Relaxed structures: P-4m2 Si3Ge(210) [diamond structure (310)] on Fm-3m NaBr(100)

3 cells of Si3Ge(210) on 8 of NaBr(100), with [1-20] along [011]; the film is strained by +1.0% and −3.7% in the plane and +0.9% along its normal. The learned potential PET-MAD placed the film on the substrate, for up to three pairs of terminations. DFT then relaxed up to 6 Å on each side of the interface, with the rest of the substrate held and the rest of the film rigid, and the same atoms of each slab alone.

The interface (Br56Ge39H18Na56Si117), relaxed in r2SCAN+rVV10:
286
Lattice="8.3299 0 0 0 16.6598 0 0 0 57.6" pbc="T T F"
Br 2.084 2.077 6.833
Br 6.249 2.077 6.833
Br 2.084 6.242 6.833
Br 6.249 6.242 6.833
Br 2.084 10.407 6.833
Br 6.249 10.407 6.833
Br 2.084 14.572 6.833
Br 6.249 14.572 6.833
Na 0.003 4.162 6.962
Na 4.168 4.162 6.962
Na 0.003 8.327 6.962
Na 4.168 8.327 6.962
Na 0.003 12.492 6.962
Na 4.168 12.492 6.962
Na 0.003 16.657 6.962
Na 4.168 16.657 6.962
Na 2.091 2.085 9.823
Na 6.256 2.085 9.823
Na 2.091 6.25 9.823
Na 6.256 6.25 9.823
Na 2.091 10.415 9.823
Na 6.256 10.415 9.823
Na 2.091 14.58 9.823
Na 6.256 14.58 9.823
Br 0 4.162 9.861
Br 4.165 4.162 9.861
Br 0 8.327 9.861
Br 4.165 8.327 9.861
Br 0 12.492 9.861
Br 4.165 12.492 9.861
Br 0 16.657 9.861
Br 4.165 16.657 9.861
Na 0 0 12.793
Na 4.165 0 12.793
Br 2.083 2.083 12.793
Br 6.247 2.083 12.793
Na 0 4.165 12.793
Na 4.165 4.165 12.793
Br 2.083 6.247 12.793
Br 6.247 6.247 12.793
Na 0 8.33 12.793
Na 4.165 8.33 12.793
Br 2.083 10.412 12.793
Br 6.247 10.412 12.793
Na 0 12.495 12.793
Na 4.165 12.495 12.793
Br 2.083 14.577 12.793
Br 6.247 14.577 12.793
Br 0 0 15.738
Br 4.165 0 15.738
Na 2.083 2.083 15.738
Na 6.247 2.083 15.738
Br 0 4.165 15.738
Br 4.165 4.165 15.738
Na 2.083 6.247 15.738
Na 6.247 6.247 15.738
Br 0 8.33 15.738
Br 4.165 8.33 15.738
Na 2.083 10.412 15.738
Na 6.247 10.412 15.738
Br 0 12.495 15.738
Br 4.165 12.495 15.738
Na 2.083 14.577 15.738
Na 6.247 14.577 15.738
Na 0 0 18.683
Na 4.165 0 18.683
Br 2.083 2.083 18.683
Br 6.247 2.083 18.683
Na 0 4.165 18.683
Na 4.165 4.165 18.683
Br 2.083 6.247 18.683
Br 6.247 6.247 18.683
Na 0 8.33 18.683
Na 4.165 8.33 18.683
Br 2.083 10.412 18.683
Br 6.247 10.412 18.683
Na 0 12.495 18.683
Na 4.165 12.495 18.683
Br 2.083 14.577 18.683
Br 6.247 14.577 18.683
Br 4.167 0.034 21.608
Br 8.326 0.035 21.618
Na 2.083 2.067 21.579
Na 6.248 2.103 21.641
Na 2.091 6.294 21.613
Br 0.011 8.307 21.599
Br 4.153 8.314 21.641
Na 2.084 10.444 21.614
Na 6.24 10.449 21.609
Br 4.16 12.53 21.605
Br 8.328 12.532 21.591
Na 2.081 14.576 21.573
Na 6.241 6.264 21.679
Na 6.244 14.557 21.699
Br 0.061 4.175 21.765
Br 4.11 4.171 21.754
Br 6.262 10.571 24.439
Br 2.08 14.697 24.407
Br 6.244 1.982 24.521
Na 8.217 8.51 24.502
Br 2.048 10.409 24.457
Na 4.265 16.546 24.512
Na 8.23 16.547 24.538
Br 6.258 6.337 24.586
Na 4.294 8.524 24.647
Na 0.054 12.508 24.595
Na 4.11 12.469 24.636
Na 4.367 4.208 24.743
Na 8.158 4.232 24.748
Br 6.237 14.53 24.768
Br 2.105 1.858 24.928
Br 2.092 6.385 25.116
Si 2.116 12.711 27.307
Si 2.093 2.068 27.439
Si 2.064 7.331 27.538
Ge 8.209 8.389 27.51
Ge 8.187 3.002 27.552
Si 3.852 3.699 27.635
Si 3.798 9.03 27.582
Ge 0.074 13.388 28.187
Si 3.354 14.456 28.191
Si 6.477 12.009 28.43
Si 2.465 16.611 28.566
Si 2.505 5.337 28.729
Si 2.548 10.771 28.657
Si 6.942 1.635 28.987
Si 6.934 7.109 28.994
Ge 4.897 2.661 29.53
Ge 4.888 8.151 29.534
Si 0.672 9.599 29.52
Si 0.738 15.249 29.513
Si 0.71 4.074 29.599
Ge 5.056 13.61 29.573
Si 3.319 1.135 30.45
Si 7.352 10.983 30.407
Si 3.284 12.194 30.44
Si 7.396 5.409 30.519
Si 3.296 6.678 30.507
Si 7.405 16.557 30.481
Ge 1.611 2.622 31.269
Si 5.689 4.042 31.34
Ge 1.595 8.195 31.253
Si 5.71 9.574 31.309
Ge 1.591 13.713 31.258
Si 5.716 15.13 31.302
Si 8.267 1.234 32.22
Si 8.265 6.791 32.223
Si 4.046 10.919 32.245
Si 8.219 12.294 32.169
Si 4.047 16.468 32.226
Si 4.032 5.374 32.268
Ge 6.54 2.614 33.062
Si 2.349 4.014 33.072
Ge 6.54 8.167 33.062
Si 2.349 9.568 33.072
Ge 6.54 13.72 33.062
Si 2.349 15.121 33.072
Si 4.884 1.173 33.949
Si 4.884 6.726 33.949
Si 4.884 12.28 33.949
Si 0.693 5.391 33.958
Si 0.693 10.944 33.958
Si 0.693 16.498 33.958
Ge 3.208 2.614 34.808
Si 7.346 4.014 34.818
Ge 3.208 8.167 34.808
Si 7.346 9.568 34.818
Ge 3.208 13.72 34.808
Si 7.346 15.121 34.818
Si 1.552 1.173 35.695
Si 5.691 5.391 35.704
Si 1.552 6.726 35.695
Si 5.691 10.944 35.704
Si 1.552 12.28 35.695
Si 5.691 16.498 35.704
Ge 8.206 2.614 36.554
Si 4.014 4.014 36.564
Ge 8.206 8.167 36.554
Si 4.014 9.568 36.564
Ge 8.206 13.72 36.554
Si 4.014 15.121 36.564
Si 6.55 1.173 37.441
Si 6.55 6.726 37.441
Si 6.55 12.28 37.441
Si 2.359 5.391 37.45
Si 2.359 10.944 37.45
Si 2.359 16.498 37.45
Ge 4.874 2.614 38.3
Si 0.682 4.014 38.31
Ge 4.874 8.167 38.3
Si 0.682 9.568 38.31
Ge 4.874 13.72 38.3
Si 0.682 15.121 38.31
Si 3.218 1.173 39.187
Si 7.357 5.391 39.196
Si 3.218 6.726 39.187
Si 7.357 10.944 39.196
Si 3.218 12.28 39.187
Si 7.357 16.498 39.196
Ge 1.542 2.614 40.046
Ge 1.542 8.167 40.046
Ge 1.542 13.72 40.046
Si 5.68 4.014 40.056
Si 5.68 9.568 40.056
Si 5.68 15.121 40.056
Si 8.216 1.173 40.933
Si 4.025 5.391 40.943
Si 8.216 6.726 40.933
Si 4.025 10.944 40.943
Si 8.216 12.28 40.933
Si 4.025 16.498 40.943
Ge 6.54 2.614 41.792
Si 2.349 4.014 41.803
Ge 6.54 8.167 41.792
Si 2.349 9.568 41.803
Ge 6.54 13.72 41.792
Si 2.349 15.121 41.803
Si 4.884 1.173 42.679
Si 0.693 5.391 42.689
Si 4.884 6.726 42.679
Si 0.693 10.944 42.689
Si 4.884 12.28 42.679
Si 0.693 16.498 42.689
Ge 3.208 2.614 43.539
Si 7.346 4.014 43.549
Ge 3.208 8.167 43.539
Si 7.346 9.568 43.549
Ge 3.208 13.72 43.539
Si 7.346 15.121 43.549
Si 1.524 1.188 44.419
Si 5.677 5.391 44.428
Si 1.524 6.741 44.419
Si 5.677 10.944 44.428
Si 1.524 12.294 44.419
Si 5.677 16.497 44.428
Ge 8.165 2.602 45.292
Si 3.998 4.027 45.298
Ge 8.165 8.155 45.292
Si 3.998 9.581 45.298
Ge 8.165 13.708 45.292
Si 3.998 15.134 45.298
Si 6.465 1.199 46.165
Si 2.324 5.4 46.168
Si 6.465 6.753 46.165
Si 2.324 10.953 46.168
Si 6.465 12.306 46.165
Si 2.324 16.506 46.168
Si 0.662 4.016 47.018
Si 0.662 9.569 47.018
Si 0.662 15.122 47.018
Ge 4.772 2.615 47.053
Ge 4.772 8.169 47.053
Ge 4.772 13.722 47.053
Si 7.276 5.337 47.833
Si 7.276 10.89 47.833
Si 7.276 16.443 47.833
Si 3.101 1.181 47.938
Si 3.101 6.735 47.938
Si 3.101 12.288 47.938
Ge 1.537 2.732 48.81
Si 5.629 4.009 48.782
Ge 1.537 8.285 48.81
Si 5.629 9.562 48.782
Ge 1.537 13.838 48.81
Si 5.629 15.116 48.782
H 7.793 0.606 48.956
H 7.793 6.159 48.956
H 7.793 11.713 48.956
Si 4.219 0.088 49.686
H 0.433 2.142 49.67
H 2.31 3.65 49.747
Si 4.219 5.641 49.686
H 0.433 7.695 49.67
H 2.31 9.204 49.747
Si 4.219 11.194 49.686
H 0.433 13.248 49.67
H 2.31 14.757 49.747
H 6.245 3.17 49.851
H 6.245 8.723 49.851
H 6.245 14.277 49.851
H 5.125 1.103 50.298
H 5.125 6.656 50.298
H 5.125 12.209 50.298
H 3.31 5.189 50.767
H 3.31 10.742 50.767
H 3.31 16.295 50.767

The strained slab of P-4m2 Si3Ge(210) [diamond structure (310)] alone (Ge39H18Si117), relaxed in r2SCAN+rVV10:
174
Lattice="8.3299 0 0 0 16.6598 0 0 0 38.4" pbc="T T F"
Si 2.087 12.808 7.255
Ge 8.117 3.013 7.522
Ge 8.144 8.483 7.491
Si 3.751 3.596 7.779
Si 1.984 2.111 7.905
Si 1.981 7.521 7.921
Si 3.673 9.069 7.873
Ge 0.117 13.425 8.347
Si 3.325 14.473 8.316
Si 6.503 12.061 8.565
Si 2.479 10.939 8.74
Si 2.497 5.382 8.782
Si 2.464 16.614 8.794
Si 6.969 1.67 9.099
Si 6.989 7.19 9.095
Si 0.704 4.09 9.635
Si 0.665 9.639 9.602
Ge 4.922 2.682 9.668
Ge 4.936 8.194 9.689
Ge 5.059 13.659 9.693
Si 0.716 15.288 9.687
Si 7.356 11.025 10.54
Si 3.339 1.174 10.622
Si 7.414 5.453 10.61
Si 3.298 6.708 10.597
Si 3.287 12.25 10.566
Si 7.392 16.607 10.627
Ge 1.614 2.68 11.375
Ge 1.601 8.245 11.359
Ge 1.59 13.745 11.398
Si 5.712 15.168 11.432
Si 5.701 4.097 11.458
Si 5.716 9.631 11.455
Si 8.275 1.281 12.347
Si 8.273 6.823 12.333
Si 8.222 12.328 12.302
Si 4.035 5.418 12.387
Si 4.045 10.969 12.369
Si 4.06 16.501 12.378
Ge 6.546 2.655 13.186
Si 2.355 4.056 13.197
Ge 6.546 8.209 13.186
Si 2.355 9.609 13.197
Ge 6.546 13.762 13.186
Si 2.355 15.163 13.197
Si 4.891 1.215 14.073
Si 0.7 5.433 14.083
Si 4.891 6.768 14.073
Si 0.7 10.986 14.083
Si 4.891 12.321 14.073
Si 0.7 16.539 14.083
Ge 3.214 2.655 14.932
Si 7.353 4.056 14.943
Ge 3.214 8.209 14.932
Si 7.353 9.609 14.943
Ge 3.214 13.762 14.932
Si 7.353 15.163 14.943
Si 1.559 1.215 15.819
Si 5.698 5.433 15.829
Si 1.559 6.768 15.819
Si 5.698 10.986 15.829
Si 1.559 12.321 15.819
Si 5.698 16.539 15.829
Ge 8.212 2.655 16.679
Si 4.021 4.056 16.689
Ge 8.212 8.209 16.679
Si 4.021 9.609 16.689
Ge 8.212 13.762 16.679
Si 4.021 15.163 16.689
Si 6.557 1.215 17.566
Si 2.366 5.433 17.575
Si 6.557 6.768 17.566
Si 2.366 10.986 17.575
Si 6.557 12.321 17.566
Si 2.366 16.539 17.575
Ge 4.88 2.655 18.425
Si 0.689 4.056 18.435
Ge 4.88 8.209 18.425
Si 0.689 9.609 18.435
Ge 4.88 13.762 18.425
Si 0.689 15.163 18.435
Si 3.225 1.215 19.312
Si 7.364 5.433 19.321
Si 3.225 6.768 19.312
Si 7.364 10.986 19.321
Si 3.225 12.321 19.312
Si 7.364 16.539 19.321
Ge 1.548 2.655 20.171
Si 5.687 4.056 20.181
Ge 1.548 8.209 20.171
Si 5.687 9.609 20.181
Ge 1.548 13.762 20.171
Si 5.687 15.163 20.181
Si 8.223 1.215 21.058
Si 4.032 5.433 21.067
Si 8.223 6.768 21.058
Si 4.032 10.986 21.067
Si 8.223 12.321 21.058
Si 4.032 16.539 21.067
Ge 6.546 2.655 21.917
Si 2.355 4.056 21.927
Ge 6.546 8.209 21.917
Si 2.355 9.609 21.927
Ge 6.546 13.762 21.917
Si 2.355 15.163 21.927
Si 4.891 1.215 22.804
Si 0.7 5.433 22.813
Si 4.891 6.768 22.804
Si 0.7 10.986 22.813
Si 4.891 12.321 22.804
Si 0.7 16.539 22.813
Ge 3.214 2.655 23.663
Si 7.353 4.056 23.673
Ge 3.214 8.209 23.663
Si 7.353 9.609 23.673
Ge 3.214 13.762 23.663
Si 7.353 15.163 23.673
Si 1.53 1.229 24.543
Si 1.53 6.782 24.543
Si 1.53 12.336 24.543
Si 5.683 5.432 24.552
Si 5.683 10.985 24.552
Si 5.683 16.538 24.552
Ge 8.172 2.643 25.417
Si 4.004 4.069 25.423
Ge 8.172 8.197 25.417
Si 4.004 9.622 25.423
Ge 8.172 13.75 25.417
Si 4.004 15.176 25.423
Si 6.472 1.241 26.289
Si 2.331 5.441 26.293
Si 6.472 6.794 26.289
Si 2.331 10.995 26.293
Si 6.472 12.347 26.289
Si 2.331 16.548 26.293
Si 0.668 4.057 27.143
Si 0.668 9.611 27.143
Si 0.668 15.164 27.143
Ge 4.779 2.657 27.178
Ge 4.779 8.21 27.178
Ge 4.779 13.763 27.178
Si 7.282 5.378 27.958
Si 7.282 10.931 27.958
Si 7.282 16.485 27.958
Si 3.107 1.223 28.062
Si 3.107 6.776 28.062
Si 3.107 12.329 28.062
Ge 1.544 2.773 28.934
Si 5.636 4.051 28.906
Ge 1.544 8.326 28.934
Si 5.636 9.604 28.906
Ge 1.544 13.88 28.934
Si 5.636 15.157 28.906
H 7.8 0.648 29.081
H 7.8 6.201 29.081
H 7.8 11.754 29.081
Si 4.226 0.129 29.811
H 0.439 2.183 29.795
Si 4.226 5.683 29.811
H 0.439 7.736 29.795
Si 4.226 11.236 29.811
H 0.439 13.29 29.795
H 2.316 3.692 29.871
H 2.316 9.245 29.871
H 2.316 14.798 29.871
H 6.252 3.212 29.976
H 6.252 8.765 29.976
H 6.252 14.318 29.976
H 5.131 1.144 30.423
H 5.131 6.698 30.423
H 5.131 12.251 30.423
H 3.316 5.23 30.891
H 3.316 10.783 30.891
H 3.316 16.337 30.891
